Relaxed structures: Pnma NiSi(001) on P-3m1 Nd2O2S(0001)

4 cells of NiSi(001) on 5 of Nd2O2S(0001), with [010] along [1-100]; the film is strained by +3.0% and −3.2% in the plane and −0.5% along its normal. The learned potential PET-MAD placed the film on the substrate, for up to three pairs of terminations. DFT then relaxed up to 6 Å on each side of the interface, with the rest of the substrate held and the rest of the film rigid, and the same atoms of each slab alone.

The interface (30 Nd, 40 Ni, 30 O, 15 S and 40 Si atoms), relaxed in r2SCAN+rVV10:
155
Lattice="0 6.8547 0 -9.894 -3.4274 0 0 0 48" pbc="T T F"
O -5.941 -1.145 7.379
O -7.92 2.282 7.379
O -3.962 2.282 7.379
O -0.005 2.282 7.379
O -1.983 5.71 7.379
Nd -7.921 -2.288 7.977
Nd -5.942 1.139 7.977
Nd -1.984 1.139 7.977
Nd -3.963 4.567 7.977
Nd -0.005 4.567 7.977
S -7.919 0.001 9.971
S -3.961 0.001 9.971
S -0.004 0.002 9.971
S -5.94 3.429 9.971
S -1.983 3.429 9.971
Nd -5.943 -1.146 11.949
Nd -7.922 2.282 11.949
Nd -3.965 2.282 11.949
Nd -0.007 2.282 11.949
Nd -1.986 5.709 11.949
O -7.915 -2.285 12.622
O -5.936 1.142 12.622
O -1.979 1.142 12.622
O -3.958 4.57 12.622
O 0 4.57 12.622
O -5.936 -1.143 14.38
O -7.915 2.285 14.38
O -3.958 2.285 14.38
O 0 2.285 14.38
O -1.979 5.712 14.38
Nd -7.915 -2.285 14.996
Nd -5.936 1.142 14.996
Nd -1.979 1.142 14.996
Nd -3.958 4.57 14.996
Nd 0 4.57 14.996
S -7.915 0 16.905
S -3.958 0 16.905
S 0 0 16.905
S -5.936 3.427 16.905
S -1.979 3.427 16.905
Nd -5.936 -1.143 18.815
Nd -7.915 2.285 18.815
Nd -3.958 2.285 18.815
Nd 0 2.285 18.815
Nd -1.979 5.712 18.815
O -7.915 -2.285 19.431
O -5.936 1.142 19.431
O -1.979 1.142 19.431
O -3.958 4.57 19.431
O 0 4.57 19.431
O -5.936 -1.143 21.188
O -7.915 2.285 21.188
O -3.958 2.285 21.188
O 0 2.285 21.188
O -1.979 5.712 21.188
Nd -7.915 -2.283 21.799
Nd -5.937 1.141 21.803
Nd -1.979 1.153 21.803
Nd -3.949 4.563 21.812
Nd -0.001 4.561 21.808
S -7.892 -0.022 23.711
S -3.933 0.074 23.734
S -0.002 0.054 23.728
S -5.968 3.374 23.743
S -1.969 3.373 23.716
Nd -5.777 -1.203 25.518
Nd -8.075 2.308 25.621
Nd -1.964 5.648 25.605
Nd -9.825 -1.075 25.655
Nd -4.034 2.344 25.811
O -3.87 4.538 25.968
O -0.016 4.54 26.019
O -6.16 1.059 26.199
O -7.785 -2.264 26.347
O -2.003 1.15 26.258
Si -6.399 1.009 27.901
Si -1.665 1.052 27.933
Si -7.212 -2.377 27.984
Ni -5.513 -0.909 28.625
Ni -5.487 2.956 28.613
Ni -0.542 6.07 28.587
Ni -0.535 2.822 28.666
Si -2.12 4.439 28.798
Ni -7.879 2.508 28.98
Ni -7.897 -0.467 29.091
Ni -2.966 -0.409 29.127
Ni -2.983 2.454 29.153
Si -9.259 -2.416 29.443
Si -4.627 1.018 29.675
Si -9.468 1.042 29.848
Si -4.44 4.458 29.828
Si -6.334 2.764 30.741
Si -6.328 -0.703 30.771
Si -1.326 2.715 30.811
Si -1.315 6.21 30.765
Ni -7.847 -2.397 31.31
Ni -7.796 1.036 31.348
Ni -2.876 1.022 31.332
Ni -2.812 4.461 31.316
Ni -5.344 1.036 31.959
Ni -0.384 1.026 31.992
Ni -5.325 4.454 32.02
Ni -0.379 4.475 32.042
Si -8.737 -0.692 32.54
Si -3.792 -0.679 32.54
Si -3.789 2.737 32.538
Si -8.73 2.758 32.547
Si -6.971 -2.394 33.535
Si -6.971 1.033 33.535
Si -2.024 1.033 33.535
Si -2.024 4.461 33.535
Ni -5.432 -0.681 34.094
Ni -5.432 2.746 34.094
Ni -0.485 2.746 34.094
Ni -0.485 6.174 34.094
Ni -7.904 -0.682 34.759
Ni -2.957 -0.682 34.759
Ni -7.904 2.745 34.759
Ni -2.957 2.745 34.759
Si -9.444 -2.395 35.318
Si -9.444 1.033 35.318
Si -4.497 1.033 35.318
Si -4.497 4.46 35.318
Si -6.261 -0.679 36.296
Si -6.261 2.748 36.296
Si -1.314 2.748 36.296
Si -1.314 6.175 36.296
Ni -7.794 -2.394 36.846
Ni -7.794 1.033 36.846
Ni -2.847 1.033 36.846
Ni -2.847 4.461 36.846
Ni -5.342 1.034 37.508
Ni -0.395 1.034 37.508
Ni -5.342 4.461 37.508
Ni -0.395 4.461 37.508
Si -8.768 -0.68 37.994
Si -3.821 -0.68 37.994
Si -8.768 2.747 37.994
Si -3.821 2.747 37.994
Si -6.987 -2.393 39.108
Si -6.987 1.035 39.108
Si -2.039 1.035 39.108
Si -2.039 4.462 39.108
Ni -5.503 -0.679 39.523
Ni -5.503 2.748 39.523
Ni -0.556 2.748 39.523
Ni -0.556 6.176 39.523
Ni -8.013 -0.679 40.166
Ni -3.066 -0.679 40.166
Ni -8.013 2.749 40.166
Ni -3.066 2.749 40.166
Si -9.446 -2.394 40.483
Si -9.446 1.034 40.483
Si -4.499 1.033 40.483
Si -4.499 4.461 40.483

The strained slab of Pnma NiSi(001) alone (40 Ni and 40 Si atoms), relaxed in r2SCAN+rVV10:
80
Lattice="0 6.8547 0 -9.894 -3.4274 0 0 0 25.6" pbc="T T F"
Si -6.539 1.011 6.546
Si -1.591 4.438 6.516
Si -7.095 -2.418 7.015
Si -2.158 1.01 7.023
Ni -5.449 -0.844 7.16
Ni -0.506 2.576 7.173
Ni -5.448 2.864 7.161
Ni -0.506 6.299 7.171
Ni -2.924 -0.96 7.684
Ni -7.872 -0.453 7.686
Ni -7.871 2.474 7.694
Ni -2.924 2.979 7.681
Si -4.403 1.008 8.092
Si -9.258 -2.418 8.248
Si -9.518 1.01 8.246
Si -4.506 4.438 8.41
Si -6.256 -0.674 9.302
Si -6.248 2.682 9.303
Si -1.319 2.725 9.307
Si -1.318 6.137 9.308
Ni -2.822 1.003 9.79
Ni -7.729 -2.429 9.853
Ni -7.78 1.004 9.86
Ni -2.808 4.431 9.887
Ni -5.275 1.004 10.502
Ni -0.335 1.006 10.486
Ni -5.287 4.433 10.539
Ni -0.334 4.431 10.511
Si -8.683 -0.718 11.067
Si -3.736 -0.697 11.067
Si -8.684 2.722 11.07
Si -3.737 2.702 11.066
Si -6.918 1.005 12.057
Si -1.971 1.005 12.057
Si -6.918 4.432 12.057
Si -1.971 4.432 12.057
Ni -5.379 -0.71 12.616
Ni -5.379 2.718 12.616
Ni -0.432 2.718 12.616
Ni -0.432 6.145 12.616
Ni -7.852 -0.711 13.281
Ni -2.905 -0.711 13.281
Ni -7.852 2.717 13.281
Ni -2.905 2.717 13.281
Si -9.392 -2.423 13.84
Si -9.392 1.004 13.84
Si -4.445 1.004 13.84
Si -4.445 4.431 13.84
Si -6.208 -0.708 14.818
Si -6.208 2.719 14.818
Si -1.262 2.719 14.818
Si -1.262 6.147 14.818
Ni -7.742 -2.423 15.368
Ni -7.742 1.005 15.368
Ni -2.795 1.005 15.368
Ni -2.795 4.432 15.368
Ni -5.29 1.005 16.03
Ni -0.343 1.005 16.03
Ni -5.29 4.433 16.03
Ni -0.343 4.433 16.03
Si -8.716 -0.709 16.516
Si -3.769 -0.709 16.516
Si -8.716 2.719 16.516
Si -3.769 2.719 16.516
Si -6.934 1.006 17.63
Si -1.987 1.006 17.63
Si -6.934 4.433 17.63
Si -1.987 4.433 17.63
Ni -5.451 -0.708 18.045
Ni -5.451 2.72 18.045
Ni -0.504 2.72 18.045
Ni -0.504 6.147 18.045
Ni -7.96 -0.707 18.688
Ni -3.013 -0.707 18.688
Ni -7.96 2.72 18.688
Ni -3.013 2.72 18.688
Si -9.394 -2.422 19.005
Si -9.394 1.005 19.005
Si -4.447 1.005 19.005
Si -4.447 4.432 19.005
